Relaxed structures from a DFT study of Te on Mo's site in free-standing monolayer 2H-MoTe2

They can include metastable forms and reference structures, such as a clean host or a free molecule. Learned potentials proposed many of the starting structures, and made any amorphous part.

A slab (Mo35Te73, charge -1, net moment 1 μB), relaxed in HSE06:
108
Lattice="21.0747 0 0 -10.5374 18.2512 0 0 0 20" pbc="T T F"
Te -0.06 2.316 8.067
Te -8.56 17.042 8.069
Te 3.507 2.024 8.219
Te 7.03 2.029 8.217
Te 10.537 2.028 8.216
Te 14.048 2.017 8.218
Te 1.764 5.129 8.214
Te 5.272 5.073 8.216
Te 8.786 5.072 8.211
Te 12.297 5.069 8.218
Te 15.808 5.073 8.218
Te -1.776 5.194 8.16
Te -3.519 8.138 8.207
Te 0.002 8.15 8.209
Te 3.512 8.125 8.203
Te 7.025 8.111 8.216
Te 10.538 8.115 8.218
Te 14.049 8.111 8.211
Te -5.248 11.134 8.207
Te 5.245 11.135 8.207
Te -1.752 11.156 8.204
Te 1.746 11.155 8.208
Te 8.771 11.157 8.218
Te 12.298 11.154 8.218
Te -6.927 14.115 8.159
Te 6.949 14.141 8.177
Te -3.478 14.178 8.21
Te -0.003 14.186 8.207
Te 3.481 14.177 8.214
Te -5.211 17.214 8.213
Te -1.744 17.23 8.203
Te 1.729 17.225 8.207
Te 5.184 17.198 8.177
Te 8.654 17.164 8.226
Te 17.58 2.003 8.267
Te 10.526 14.224 8.267
Te 0.576 0.333 9.999
Mo 5.265 3.04 10
Mo 8.782 3.048 10
Mo 12.291 3.038 10
Mo 1.764 3.12 9.999
Mo 15.79 3.051 10
Mo -1.778 3.262 10
Mo -3.515 6.131 10
Mo -0.012 6.136 10
Mo 3.524 6.117 10
Mo 7.031 6.081 10
Mo 10.537 6.083 10
Mo 14.053 6.091 10
Mo -5.268 9.126 10
Mo -1.759 9.146 10
Mo 1.762 9.138 10
Mo 5.256 9.117 10
Mo 8.777 9.126 10
Mo 12.302 9.124 10
Mo -6.984 12.141 10
Mo 3.491 12.15 10.001
Mo 6.979 12.138 10.001
Mo 10.537 12.149 10
Mo -3.496 12.154 10
Mo -0.007 12.163 10.001
Mo -8.601 15.08 10
Mo 8.63 15.13 10.001
Mo -5.23 15.173 10
Mo -1.742 15.207 10
Mo 1.731 15.199 10.001
Mo 5.223 15.183 10.001
Mo -6.95 18.218 9.999
Mo -3.477 18.244 10
Mo -0.014 18.245 10
Mo 3.464 18.226 10.001
Mo 6.879 18.16 10.001
Te 17.581 2.004 11.733
Te 10.526 14.224 11.733
Te 3.507 2.024 11.78
Te 7.03 2.029 11.783
Te 10.537 2.028 11.785
Te 14.048 2.018 11.783
Te 1.764 5.129 11.786
Te 5.272 5.073 11.784
Te 8.786 5.072 11.79
Te 12.297 5.069 11.783
Te 15.808 5.073 11.783
Te -1.776 5.193 11.84
Te -3.519 8.138 11.794
Te 0.002 8.149 11.791
Te 3.512 8.125 11.798
Te 7.025 8.111 11.784
Te 10.538 8.115 11.783
Te 14.049 8.111 11.79
Te -5.249 11.134 11.794
Te 5.245 11.135 11.794
Te -1.752 11.156 11.797
Te 1.746 11.155 11.793
Te 8.772 11.157 11.783
Te 12.298 11.154 11.783
Te -6.928 14.116 11.84
Te 6.949 14.141 11.824
Te -3.478 14.178 11.791
Te -0.004 14.186 11.794
Te 3.481 14.177 11.787
Te -5.212 17.214 11.786
Te -1.745 17.23 11.798
Te 1.728 17.225 11.794
Te 5.184 17.199 11.824
Te 8.655 17.165 11.774
Te -0.059 2.316 11.933
Te -8.561 17.043 11.93

A slab (Mo35Te73, charge -2), relaxed in r2SCAN+rVV10:
108
Lattice="21.2375 0 0 -10.6187 18.3922 0 0 0 20" pbc="T T F"
Te -0.058 2.303 8.079
Te -8.652 17.188 8.08
Te 3.511 2.026 8.221
Te 7.074 2.038 8.213
Te 10.618 2.039 8.21
Te 14.162 2.032 8.217
Te 17.71 2.035 8.235
Te 5.302 5.105 8.213
Te 8.848 5.107 8.208
Te 12.392 5.106 8.21
Te 15.934 5.115 8.212
Te -1.787 5.201 8.167
Te 1.773 5.161 8.199
Te -3.539 8.198 8.199
Te 0.002 8.204 8.206
Te 3.538 8.188 8.199
Te 7.076 8.174 8.21
Te 10.619 8.177 8.21
Te 14.162 8.175 8.208
Te -5.288 11.226 8.199
Te -1.761 11.243 8.198
Te 1.766 11.244 8.201
Te 5.294 11.232 8.198
Te 8.842 11.247 8.217
Te 12.398 11.24 8.213
Te -7.006 14.242 8.166
Te -3.512 14.29 8.206
Te 0.003 14.298 8.201
Te 3.527 14.296 8.215
Te 7.038 14.276 8.177
Te 10.618 14.318 8.235
Te -5.261 17.345 8.198
Te 5.265 17.348 8.177
Te 8.737 17.304 8.2
Te -1.757 17.36 8.199
Te 1.757 17.359 8.198
Te 0.385 0.221 9.999
Mo 5.297 3.057 10
Mo 8.846 3.063 10
Mo 12.384 3.062 10
Mo 15.928 3.074 10
Mo -1.829 3.239 10
Mo 1.777 3.154 10
Mo 7.077 6.127 10
Mo 10.618 6.129 10
Mo 14.16 6.137 10
Mo -3.532 6.179 10
Mo -0.011 6.168 10
Mo 3.54 6.162 10
Mo -5.3 9.2 10
Mo -1.771 9.217 10
Mo 1.774 9.211 10
Mo 5.299 9.197 10
Mo 8.845 9.192 10
Mo 12.396 9.193 10
Mo -7.032 12.242 10
Mo -3.521 12.247 10
Mo 3.527 12.245 10
Mo -0.001 12.26 10
Mo 7.034 12.251 10
Mo 10.626 12.255 10
Mo -8.725 15.186 10
Mo 8.765 15.221 10
Mo -5.282 15.297 10
Mo -1.753 15.321 10
Mo 1.751 15.322 10
Mo 5.297 15.318 10
Mo -6.997 18.352 10
Mo -3.511 18.374 10
Mo -0.003 18.381 10
Mo 3.509 18.356 10
Mo 6.947 18.372 10
Te 3.511 2.026 11.78
Te 7.074 2.038 11.788
Te 10.618 2.039 11.79
Te 14.162 2.032 11.783
Te 17.71 2.035 11.766
Te 5.303 5.105 11.788
Te 8.848 5.107 11.792
Te 12.392 5.106 11.79
Te 15.934 5.115 11.788
Te -1.787 5.201 11.833
Te 1.773 5.161 11.802
Te -3.539 8.198 11.801
Te 0.002 8.204 11.794
Te 3.538 8.188 11.801
Te 7.076 8.174 11.79
Te 10.619 8.177 11.79
Te 14.162 8.175 11.792
Te -5.288 11.226 11.801
Te -1.761 11.243 11.802
Te 1.766 11.244 11.799
Te 5.294 11.232 11.802
Te 8.842 11.247 11.783
Te 12.398 11.24 11.788
Te -7.006 14.242 11.834
Te -3.512 14.29 11.794
Te 0.003 14.298 11.799
Te 3.527 14.296 11.785
Te 7.038 14.276 11.824
Te 10.618 14.318 11.765
Te -5.261 17.345 11.802
Te 5.265 17.348 11.823
Te 8.738 17.305 11.8
Te -1.757 17.36 11.801
Te 1.757 17.359 11.802
Te -0.058 2.302 11.921
Te -8.653 17.188 11.92

A slab (Mo35Te73, charge -2), relaxed in r2SCAN+rVV10:
108
Lattice="21.2375 0 0 -10.6187 18.3922 0 0 0 20" pbc="T T F"
Te -8.456 17.142 7.792
Te 7.06 2.042 8.19
Te 10.607 2.042 8.218
Te 14.151 2.037 8.22
Te 17.697 2.042 8.203
Te -0.016 2.184 8.212
Te 5.28 5.093 8.227
Te 8.833 5.108 8.215
Te 12.38 5.111 8.204
Te 15.928 5.115 8.219
Te -1.784 5.16 8.201
Te 1.764 5.191 8.15
Te -3.542 8.191 8.186
Te -0.007 8.198 8.212
Te 3.533 8.194 8.205
Te 7.071 8.176 8.204
Te 10.609 8.183 8.214
Te 14.151 8.181 8.218
Te -5.288 11.225 8.205
Te -1.759 11.235 8.205
Te 1.762 11.242 8.193
Te 5.288 11.232 8.204
Te 8.845 11.268 8.228
Te 12.379 11.252 8.19
Te -6.994 14.246 8.222
Te -3.479 14.268 8.173
Te 0.008 14.295 8.204
Te 3.515 14.296 8.214
Te 7.004 14.265 8.15
Te -5.216 17.322 8.219
Te 8.723 17.312 8.216
Te -1.748 17.356 8.207
Te 1.753 17.361 8.187
Te 5.258 17.354 8.201
Te 3.448 1.99 8.287
Te 10.617 14.404 8.286
Mo 7.132 0.016 10
Mo 17.587 0.016 10
Mo 5.306 3.03 10.001
Mo 8.82 3.057 10.001
Mo 12.375 3.075 10.001
Mo 15.931 3.062 10
Mo 19.395 3.152 10
Mo 1.739 3.26 10.001
Mo 7.064 6.139 10.001
Mo 10.614 6.131 10.001
Mo 14.141 6.132 10.001
Mo -3.545 6.192 10.001
Mo 0.017 6.161 10.001
Mo 3.506 6.166 10.001
Mo -5.292 9.195 10
Mo -1.788 9.206 10.001
Mo 1.767 9.224 10.001
Mo 5.306 9.196 10.001
Mo 8.832 9.199 10.001
Mo 12.378 9.221 10.001
Mo 3.513 12.246 10.001
Mo 14.169 12.203 10
Mo -3.514 12.262 10
Mo 0.009 12.255 10.001
Mo 7.03 12.27 10.001
Mo 10.646 12.277 10.001
Mo -5.196 15.26 10
Mo -1.759 15.299 10
Mo 1.75 15.335 10.001
Mo 5.292 15.295 10.001
Mo 8.664 15.252 10.002
Mo -8.686 15.418 10
Te -9.987 18.021 9.999
Mo -7.075 18.199 10
Mo 0.009 18.375 10.001
Mo 3.484 18.362 10.001
Te 3.448 1.988 11.714
Te 10.618 14.404 11.716
Te 7.06 2.041 11.811
Te 10.607 2.042 11.784
Te 14.152 2.037 11.781
Te 17.698 2.042 11.798
Te -0.016 2.183 11.789
Te 5.28 5.093 11.775
Te 8.834 5.108 11.787
Te 12.38 5.111 11.798
Te 15.928 5.115 11.782
Te -1.784 5.159 11.799
Te -3.542 8.191 11.815
Te -0.007 8.198 11.789
Te 3.533 8.194 11.797
Te 7.071 8.176 11.799
Te 10.609 8.183 11.787
Te 14.152 8.181 11.783
Te -5.289 11.225 11.795
Te -1.759 11.235 11.796
Te 1.762 11.242 11.809
Te 5.288 11.232 11.798
Te 8.845 11.268 11.774
Te 12.38 11.253 11.811
Te -6.994 14.246 11.778
Te -3.48 14.268 11.828
Te 0.008 14.295 11.798
Te 3.515 14.296 11.788
Te -5.217 17.322 11.781
Te 8.723 17.312 11.786
Te -1.748 17.356 11.794
Te 1.753 17.361 11.815
Te 5.259 17.355 11.8
Te 1.764 5.191 11.851
Te 7.003 14.265 11.852
Te -8.455 17.142 12.208

A slab (Mo35Te73, charge -2, net moment 2 μB), relaxed in r2SCAN+rVV10:
108
Lattice="21.2375 0 0 -10.6187 18.3922 0 0 0 20" pbc="T T F"
Te -8.628 17.134 8.041
Te -0.087 2.346 8.069
Te -6.958 14.211 8.138
Te 6.995 14.253 8.15
Te 3.505 2.026 8.243
Te 7.067 2.037 8.212
Te 10.615 2.042 8.211
Te 14.16 2.034 8.215
Te 17.712 2.03 8.244
Te 5.297 5.112 8.21
Te 8.842 5.107 8.21
Te 12.386 5.108 8.209
Te 15.929 5.118 8.214
Te -1.793 5.235 8.171
Te 1.768 5.2 8.187
Te -3.546 8.208 8.195
Te -0.002 8.228 8.2
Te 3.536 8.2 8.2
Te 7.075 8.177 8.209
Te 10.615 8.18 8.214
Te 14.154 8.176 8.206
Te -5.287 11.219 8.204
Te -1.759 11.247 8.197
Te 5.288 11.232 8.203
Te 12.388 11.247 8.209
Te 1.763 11.25 8.197
Te 8.839 11.252 8.208
Te -3.49 14.281 8.197
Te 0.005 14.299 8.199
Te 3.51 14.295 8.207
Te -5.243 17.325 8.198
Te 5.257 17.34 8.188
Te 8.741 17.299 8.209
Te -1.752 17.361 8.199
Te 1.753 17.361 8.195
Te 10.607 14.368 8.29
Te 0.693 0.391 10
Mo 5.303 3.071 10
Mo 8.84 3.062 10
Mo 12.383 3.065 10
Mo 15.921 3.075 10
Mo 1.73 3.218 10
Mo -1.821 3.265 10
Mo 7.071 6.132 10
Mo 10.614 6.13 10
Mo 14.151 6.138 10
Mo -3.545 6.198 10
Mo -0.012 6.208 10
Mo 3.54 6.175 10
Mo -5.307 9.194 10
Mo -1.778 9.226 10
Mo 1.77 9.225 10
Mo 5.299 9.198 10
Mo 8.839 9.203 10
Mo 12.394 9.202 10
Mo -7.04 12.237 10
Mo -3.515 12.249 10
Mo 7.039 12.246 10
Mo 10.616 12.245 10
Mo 0.001 12.263 10
Mo 3.517 12.252 10
Mo -8.616 15.182 10
Mo -5.252 15.266 10
Mo -1.748 15.319 10
Mo 1.747 15.326 10
Mo 5.276 15.29 10
Mo 8.644 15.254 10
Mo -6.999 18.283 10
Mo 6.967 18.348 10
Mo -3.505 18.375 10
Mo -0.002 18.383 10
Mo 3.495 18.362 10
Te 10.607 14.368 11.71
Te 3.505 2.026 11.756
Te 7.067 2.037 11.788
Te 10.615 2.042 11.789
Te 14.16 2.034 11.785
Te 17.712 2.03 11.756
Te 5.297 5.112 11.79
Te 8.842 5.108 11.79
Te 12.386 5.108 11.791
Te 15.929 5.118 11.786
Te -1.793 5.235 11.829
Te 1.768 5.2 11.813
Te -3.546 8.208 11.805
Te -0.002 8.228 11.8
Te 3.536 8.199 11.8
Te 7.075 8.177 11.791
Te 10.615 8.18 11.786
Te 14.154 8.176 11.794
Te -5.287 11.219 11.796
Te -1.759 11.247 11.803
Te 5.288 11.232 11.797
Te 12.388 11.247 11.791
Te 1.763 11.25 11.803
Te 8.839 11.252 11.792
Te -3.49 14.281 11.803
Te 0.005 14.299 11.801
Te 3.51 14.295 11.793
Te -5.244 17.325 11.802
Te 5.257 17.34 11.812
Te 8.741 17.299 11.791
Te -1.752 17.361 11.801
Te 1.753 17.361 11.805
Te -0.087 2.346 11.93
Te -6.958 14.211 11.862
Te 6.995 14.253 11.85
Te -8.628 17.134 11.959

A slab (Mo35Te73, charge -2, net moment 4 μB), relaxed in r2SCAN+rVV10:
108
Lattice="21.2375 0 0 -10.6187 18.3922 0 0 0 20" pbc="T T F"
Te -0.096 2.354 8.046
Te -8.631 17.134 8.044
Te -1.786 5.268 8.127
Te -6.952 14.215 8.127
Te 3.512 2.032 8.233
Te 7.072 2.034 8.214
Te 10.617 2.045 8.21
Te 14.165 2.036 8.206
Te 5.295 5.113 8.214
Te 8.843 5.109 8.208
Te 12.391 5.107 8.214
Te 15.936 5.114 8.213
Te 1.762 5.193 8.198
Te -3.546 8.209 8.204
Te 0.004 8.236 8.2
Te 3.539 8.203 8.192
Te 7.076 8.178 8.209
Te 10.616 8.182 8.214
Te 14.155 8.176 8.202
Te -5.285 11.222 8.204
Te -1.758 11.25 8.194
Te 5.292 11.231 8.204
Te 12.394 11.248 8.212
Te 1.764 11.251 8.198
Te 8.842 11.255 8.206
Te -3.488 14.283 8.199
Te 0.004 14.3 8.198
Te 3.506 14.289 8.203
Te 6.994 14.258 8.155
Te -5.246 17.328 8.2
Te 5.223 17.326 8.155
Te 8.719 17.299 8.201
Te -1.749 17.36 8.192
Te 1.75 17.365 8.204
Te 17.746 2.01 8.289
Te 10.61 14.369 8.289
Te 0.708 0.411 10
Mo 5.305 3.067 10
Mo 8.845 3.066 10
Mo 12.391 3.056 10
Mo 15.909 3.077 10
Mo 1.724 3.197 10
Mo -1.787 3.364 10
Mo 7.075 6.133 10
Mo 10.614 6.131 10
Mo 14.163 6.143 10
Mo -3.531 6.181 10
Mo -0.029 6.213 10
Mo 3.54 6.189 10
Mo -1.77 9.232 10
Mo 1.779 9.225 10
Mo 5.298 9.196 10
Mo 8.839 9.208 10
Mo 12.398 9.199 10
Mo 15.924 9.196 10
Mo -7.034 12.247 10
Mo -3.512 12.249 10
Mo 7.045 12.247 10
Mo 10.616 12.244 10
Mo 0 12.265 10
Mo 3.519 12.253 10
Mo -8.602 15.168 10
Mo -5.256 15.265 10
Mo -1.743 15.326 10
Mo 1.749 15.319 10
Mo 5.257 15.3 10
Mo 8.65 15.259 10
Mo -6.997 18.294 10
Mo 6.918 18.26 10
Mo -3.492 18.368 10
Mo -0.01 18.387 10
Mo 3.506 18.375 10
Te 17.746 2.01 11.711
Te 10.61 14.369 11.711
Te 3.512 2.032 11.767
Te 7.072 2.034 11.786
Te 10.617 2.045 11.79
Te 14.165 2.036 11.794
Te 5.295 5.113 11.786
Te 8.843 5.109 11.792
Te 12.391 5.107 11.786
Te 15.936 5.114 11.787
Te 1.762 5.193 11.802
Te -3.546 8.209 11.796
Te 0.004 8.236 11.8
Te 3.539 8.203 11.808
Te 7.076 8.178 11.79
Te 10.616 8.182 11.786
Te 14.155 8.176 11.798
Te -5.285 11.222 11.796
Te -1.758 11.25 11.806
Te 5.292 11.231 11.796
Te 12.394 11.248 11.788
Te 1.764 11.251 11.802
Te 8.842 11.254 11.794
Te -3.488 14.283 11.801
Te 0.004 14.3 11.802
Te 3.506 14.289 11.796
Te 6.994 14.258 11.845
Te -5.246 17.328 11.8
Te 5.223 17.325 11.845
Te 8.719 17.299 11.799
Te -1.749 17.361 11.808
Te 1.75 17.365 11.796
Te -1.786 5.268 11.873
Te -6.952 14.215 11.873
Te -0.096 2.354 11.955
Te -8.631 17.134 11.956

A slab (Mo35Te73, charge -2), relaxed in HSE06:
108
Lattice="21.0747 0 0 -10.5374 18.2512 0 0 0 20" pbc="T T F"
Te -8.378 17.005 7.81
Te 7.013 2.026 8.195
Te 10.529 2.027 8.227
Te 14.043 2.022 8.229
Te 17.554 2.032 8.201
Te -0.012 2.163 8.226
Te -1.765 5.113 8.214
Te 5.245 5.054 8.236
Te 8.771 5.07 8.222
Te 12.288 5.073 8.208
Te 15.807 5.079 8.228
Te 1.756 5.154 8.154
Te -3.509 8.125 8.192
Te -0.001 8.133 8.221
Te 3.511 8.131 8.213
Te 7.022 8.114 8.209
Te 10.532 8.121 8.222
Te 14.047 8.119 8.227
Te -5.241 11.135 8.215
Te -1.738 11.146 8.213
Te 5.252 11.145 8.213
Te 1.755 11.154 8.199
Te 8.783 11.182 8.236
Te 12.289 11.165 8.195
Te -6.926 14.129 8.228
Te -3.443 14.155 8.179
Te 0.015 14.184 8.213
Te 3.493 14.186 8.221
Te 6.951 14.154 8.155
Te -5.162 17.184 8.228
Te -1.726 17.222 8.215
Te 1.746 17.227 8.192
Te 5.226 17.223 8.214
Te 8.657 17.179 8.226
Te 3.424 1.976 8.299
Te 10.538 14.298 8.299
Mo 7.087 0.019 10.001
Mo 17.455 0.038 10.001
Mo 5.274 3.005 10.001
Mo 8.754 3.035 10.001
Mo 15.81 3.04 10.001
Mo 12.282 3.057 10.001
Mo 19.233 3.114 10.001
Mo 1.726 3.243 10.001
Mo -3.514 6.144 10.001
Mo 0.026 6.113 10.001
Mo 3.482 6.118 10.001
Mo 7.016 6.094 10.001
Mo 10.538 6.084 10.001
Mo 14.032 6.086 10.001
Mo -5.243 9.12 10.001
Mo -1.77 9.132 10.001
Mo 5.272 9.124 10.001
Mo 8.768 9.128 10.001
Mo 1.758 9.153 10.001
Mo 12.286 9.153 10.001
Mo 14.065 12.104 10.001
Mo -3.479 12.167 10.001
Mo 0.016 12.158 10.001
Mo 3.489 12.152 10.001
Mo 6.98 12.177 10.001
Mo 10.573 12.182 10.001
Mo -5.142 15.136 10.001
Mo 8.592 15.135 10.001
Mo -1.739 15.18 10.001
Mo 1.744 15.218 10.001
Mo 5.257 15.172 10.001
Mo -8.604 15.287 10
Te -9.889 17.877 10
Mo -7.004 18.058 10
Mo 0.017 18.232 10.001
Mo 3.459 18.222 10.001
Te 3.424 1.976 11.702
Te 10.539 14.299 11.703
Te 7.013 2.026 11.806
Te 10.529 2.027 11.775
Te 14.043 2.022 11.774
Te 17.554 2.032 11.8
Te -0.012 2.162 11.774
Te -1.765 5.113 11.788
Te 5.245 5.054 11.766
Te 8.771 5.07 11.78
Te 12.287 5.073 11.794
Te 15.807 5.079 11.774
Te 1.756 5.154 11.847
Te -3.509 8.125 11.81
Te -0.001 8.133 11.781
Te 3.511 8.131 11.789
Te 7.022 8.114 11.793
Te 10.532 8.121 11.78
Te 14.047 8.12 11.775
Te -5.241 11.135 11.787
Te -1.739 11.146 11.789
Te 5.252 11.145 11.789
Te 1.755 11.154 11.804
Te 8.783 11.182 11.766
Te 12.289 11.165 11.806
Te -6.926 14.13 11.773
Te -3.443 14.155 11.822
Te 0.015 14.184 11.789
Te 3.493 14.186 11.782
Te 6.951 14.154 11.848
Te -5.163 17.185 11.773
Te -1.727 17.222 11.786
Te 1.746 17.227 11.81
Te 5.226 17.223 11.788
Te 8.658 17.18 11.775
Te -8.378 17.005 12.19

A slab (Mo35Te73, charge -2), relaxed in HSE06:
108
Lattice="21.0747 0 0 -10.5374 18.2512 0 0 0 20" pbc="T T F"
Te -0.069 2.289 8.084
Te -8.588 17.047 8.084
Te 3.487 2.013 8.224
Te 7.019 2.023 8.217
Te 10.535 2.025 8.215
Te 14.05 2.017 8.222
Te 17.568 2.021 8.239
Te 1.759 5.122 8.206
Te 5.261 5.067 8.217
Te 8.779 5.069 8.212
Te 12.295 5.068 8.214
Te 15.808 5.079 8.216
Te -1.777 5.166 8.173
Te -3.514 8.137 8.203
Te 0.001 8.142 8.21
Te 3.51 8.127 8.204
Te 7.02 8.111 8.215
Te 10.536 8.114 8.214
Te 14.052 8.113 8.213
Te -5.247 11.139 8.202
Te 5.25 11.146 8.201
Te -1.749 11.157 8.204
Te 1.751 11.158 8.206
Te 8.771 11.159 8.222
Te 12.303 11.151 8.216
Te -6.951 14.129 8.172
Te -3.486 14.181 8.21
Te 0.001 14.189 8.205
Te 3.498 14.187 8.218
Te 6.984 14.167 8.184
Te 10.534 14.204 8.24
Te -5.222 17.214 8.205
Te -1.744 17.228 8.204
Te 1.74 17.225 8.201
Te 5.224 17.216 8.184
Te 8.663 17.169 8.2
Te 0.472 0.272 10.004
Mo 5.255 3.034 9.998
Mo 8.776 3.041 9.997
Mo 12.286 3.041 9.997
Mo 1.759 3.127 9.998
Mo 15.802 3.054 9.997
Mo -1.82 3.218 9.997
Mo -3.511 6.137 9.997
Mo -0.01 6.125 9.998
Mo 3.514 6.116 9.998
Mo 7.022 6.08 9.998
Mo 10.535 6.083 9.997
Mo 14.048 6.09 9.997
Mo -5.26 9.13 9.997
Mo -1.759 9.146 9.997
Mo 1.759 9.141 9.997
Mo 5.257 9.127 9.997
Mo 8.776 9.12 9.997
Mo 12.298 9.121 9.997
Mo -6.977 12.142 9.997
Mo -3.496 12.154 9.997
Mo -0.002 12.166 9.997
Mo 3.499 12.152 9.997
Mo 6.975 12.152 9.997
Mo 10.545 12.158 9.997
Mo -8.659 15.064 9.997
Mo 8.702 15.105 9.996
Mo -5.239 15.181 9.997
Mo -1.741 15.204 9.997
Mo 1.736 15.205 9.997
Mo 5.253 15.2 9.997
Mo -6.948 18.211 9.998
Mo -3.483 18.236 9.997
Mo -0.005 18.241 9.997
Mo 3.475 18.216 9.997
Mo 6.895 18.236 9.996
Te 3.487 2.013 11.772
Te 7.019 2.023 11.778
Te 10.535 2.024 11.78
Te 14.05 2.017 11.772
Te 17.568 2.021 11.754
Te 1.759 5.123 11.79
Te 5.261 5.068 11.779
Te 8.779 5.069 11.783
Te 12.295 5.068 11.78
Te 15.808 5.079 11.778
Te -1.777 5.166 11.822
Te -3.514 8.137 11.791
Te 0 8.142 11.785
Te 3.51 8.127 11.791
Te 7.021 8.111 11.78
Te 10.537 8.114 11.781
Te 14.052 8.113 11.782
Te -5.247 11.139 11.792
Te 5.251 11.146 11.793
Te -1.749 11.157 11.791
Te 1.751 11.158 11.789
Te 8.771 11.16 11.772
Te 12.302 11.152 11.778
Te -6.952 14.128 11.822
Te -3.486 14.181 11.784
Te 0.002 14.189 11.789
Te 3.499 14.188 11.776
Te 6.985 14.168 11.809
Te 10.533 14.204 11.753
Te -5.221 17.213 11.79
Te -1.744 17.228 11.791
Te 1.741 17.226 11.793
Te 5.225 17.216 11.809
Te 8.666 17.171 11.789
Te -0.069 2.294 11.916
Te -8.584 17.044 11.915

A slab (Mo35Te73, charge -2, net moment 2 μB), relaxed in HSE06:
108
Lattice="21.0747 0 0 -10.5374 18.2512 0 0 0 20" pbc="T T F"
Te -8.539 16.956 8.008
Te 1.768 5.233 8.134
Te -6.888 14.072 8.141
Te 6.934 14.137 8.14
Te 7.005 2.023 8.209
Te 10.529 2.027 8.221
Te 14.053 2.017 8.22
Te 17.59 2.014 8.248
Te -0.002 2.278 8.164
Te 5.246 5.078 8.232
Te 8.771 5.065 8.217
Te 12.296 5.063 8.215
Te 15.823 5.073 8.228
Te -1.752 5.185 8.166
Te -3.507 8.135 8.198
Te 7.024 8.114 8.209
Te 10.536 8.109 8.224
Te 14.053 8.102 8.211
Te 0.003 8.176 8.219
Te 3.521 8.164 8.203
Te -5.233 11.117 8.215
Te 12.297 11.145 8.214
Te -1.741 11.164 8.2
Te 1.752 11.176 8.197
Te 5.25 11.153 8.212
Te 8.771 11.158 8.215
Te -3.458 14.168 8.197
Te 0.003 14.195 8.209
Te 3.481 14.19 8.213
Te -5.22 17.19 8.223
Te -1.749 17.231 8.206
Te 1.733 17.233 8.2
Te 5.206 17.203 8.191
Te 8.672 17.154 8.229
Te 3.451 2.01 8.271
Te 10.528 14.245 8.306
Te 0.607 0.184 10
Mo 5.265 3.036 10
Mo 8.762 3.035 10
Mo 12.291 3.038 10
Mo 15.804 3.041 10
Mo -1.794 3.252 10
Mo 1.786 3.358 10
Mo -3.489 6.144 9.999
Mo 7.02 6.095 9.999
Mo 10.535 6.072 10
Mo 14.049 6.086 10
Mo 0.017 6.155 9.999
Mo 3.491 6.164 9.999
Mo -5.255 9.103 10
Mo 5.274 9.135 9.999
Mo 8.767 9.126 10
Mo 12.307 9.12 10
Mo -1.769 9.163 9.999
Mo 1.771 9.179 9.999
Mo -6.981 12.119 10
Mo 10.536 12.128 10
Mo -3.476 12.158 9.999
Mo 0.004 12.17 9.999
Mo 3.487 12.166 9.999
Mo 6.989 12.16 10
Mo -8.524 15.039 10
Mo -5.203 15.125 10
Mo 8.555 15.109 10
Mo -1.741 15.204 9.999
Mo 1.735 15.216 9.999
Mo 5.238 15.167 10
Mo -7.004 18.123 10
Mo -3.483 18.244 9.999
Mo -0.007 18.241 9.999
Mo 3.464 18.223 10
Mo 6.9 18.193 10
Te 3.452 2.01 11.728
Te 10.528 14.245 11.693
Te 7.005 2.023 11.79
Te 10.529 2.027 11.778
Te 14.053 2.017 11.779
Te 17.59 2.014 11.752
Te -0.002 2.279 11.836
Te 5.246 5.078 11.767
Te 8.771 5.066 11.782
Te 12.296 5.063 11.784
Te 15.823 5.073 11.771
Te -1.752 5.185 11.833
Te -3.507 8.135 11.801
Te 7.024 8.114 11.79
Te 10.536 8.109 11.775
Te 14.053 8.102 11.788
Te 0.003 8.176 11.779
Te 3.521 8.165 11.796
Te -5.233 11.117 11.784
Te 12.297 11.145 11.786
Te -1.741 11.164 11.799
Te 1.752 11.176 11.802
Te 5.25 11.153 11.787
Te 8.77 11.158 11.784
Te -3.458 14.168 11.802
Te 0.003 14.195 11.789
Te 3.481 14.19 11.786
Te -5.22 17.19 11.776
Te -1.749 17.231 11.793
Te 1.733 17.233 11.799
Te 5.206 17.203 11.809
Te 8.672 17.154 11.771
Te 1.768 5.233 11.865
Te -6.888 14.072 11.858
Te 6.934 14.137 11.859
Te -8.538 16.955 11.992
